Relaxed surfaces of CaZnBa (P-3m1)

Miller indices refer to the conventional cell with roughly a = 4.5 Å, c = 13.9 Å. A slab's termination, or an adsorbate's site, needn't be the most stable one. Unless it was free, the lattice is the bulk crystal's, which may come from another functional.

A (0001) slab (2 Ba, 2 Ca and 2 Zn atoms), relaxed in RPBE with the first 2 atoms held:
6
Lattice="4.5034 0 0 -2.2517 3.9 0 0 0 27.0304" pbc="T T F"
Ca 0 0 11.695
Ba 0 2.6 15.262
Ca 0 0 7.958
Zn 2.252 1.3 9.771
Zn 0 2.6 9.77
Ba 2.252 1.3 19.014

A (0001) slab with N added as an adsorbate (6 Ba, 6 Ca, 1 N and 6 Zn atoms), relaxed in RPBE with the first 9 atoms held:
19
Lattice="0 7.8001 0 -6.7551 3.9 0 0 0 27.0304" pbc="T T F"
Ba -2.252 1.3 6.766
Ba -4.503 5.2 6.766
Ba 0 5.2 6.766
Ba -4.503 2.6 10.519
Ba 0 2.6 10.519
Ba -2.252 6.5 10.519
Ca 0 0 14.086
Ca -2.252 3.9 14.086
Ca -4.503 7.8 14.086
Zn -4.433 5.16 15.907
Zn 0 5.281 15.907
Zn -2.322 9.06 15.907
Zn 0 2.6 15.955
Zn -4.503 2.6 16.12
Zn -2.252 6.5 16.12
Ca 0 0.358 17.968
Ca -1.941 3.721 17.968
Ca -4.814 7.621 17.968
N 0 2.6 18.06

A (0001) slab with N added as an adsorbate (6 Ba, 6 Ca, 1 N and 6 Zn atoms), relaxed in RPBE with the first 9 atoms held:
19
Lattice="0 7.8001 0 -6.7551 3.9 0 0 0 27.0304" pbc="T T F"
Ba -2.252 1.3 6.766
Ba -4.503 5.2 6.766
Ba 0 5.2 6.766
Ba -4.503 2.6 10.519
Ba 0 2.6 10.519
Ba -2.252 6.5 10.519
Ca 0 0 14.086
Ca -2.252 3.9 14.086
Ca -4.503 7.8 14.086
Zn -2.248 1.346 15.958
Zn -4.467 2.615 15.988
Zn -4.541 5.174 15.958
Zn -6.75 6.461 15.988
Zn -2.315 6.537 16.029
Zn -6.678 9.055 16.119
N -1.17 5.875 17.555
Ca -4.465 7.778 17.814
Ca -2.228 3.956 17.939
Ca -0.037 7.751 17.939

A (0001) slab with N added as an adsorbate (6 Ba, 6 Ca, 1 N and 6 Zn atoms), relaxed in RPBE with the first 15 atoms held:
19
Lattice="0 7.8001 0 -6.7551 3.9 0 0 0 27.0304" pbc="T T F"
Ca 0 0 6.708
Ca -2.252 3.9 6.708
Ca -4.503 7.8 6.708
Zn -2.252 1.3 8.521
Zn -4.503 2.6 8.52
Zn 0 2.6 8.52
Zn -4.503 5.2 8.521
Zn 0 5.2 8.521
Zn -2.252 6.5 8.52
Ca 0 0 10.445
Ca -2.252 3.9 10.445
Ca -4.503 7.8 10.445
Ba -4.503 2.6 14.012
Ba 0 2.6 14.012
Ba -2.252 6.5 14.012
N -4.512 2.605 16.742
Ba -2.527 1.459 17.593
Ba -4.509 4.893 17.599
Ba -6.492 9.258 17.599

A (0001) slab (6 Ba, 6 Ca and 6 Zn atoms), relaxed in RPBE with the first 9 atoms held:
18
Lattice="0 7.8001 0 -6.7551 3.9 0 0 0 27.0304" pbc="T T F"
Ba -2.252 1.3 6.766
Ba -4.503 5.2 6.766
Ba 0 5.2 6.766
Ba -4.503 2.6 10.519
Ba 0 2.6 10.519
Ba -2.252 6.5 10.519
Ca 0 0 14.086
Ca -2.252 3.9 14.086
Ca -4.503 7.8 14.086
Zn -2.247 1.302 15.994
Zn -4.503 2.6 15.996
Zn 0 2.6 16.002
Zn -4.508 5.203 15.994
Zn 0 5.195 15.994
Zn -2.252 6.5 15.996
Ca -2.253 3.901 17.795
Ca -4.502 7.801 17.795
Ca 0 7.799 17.795
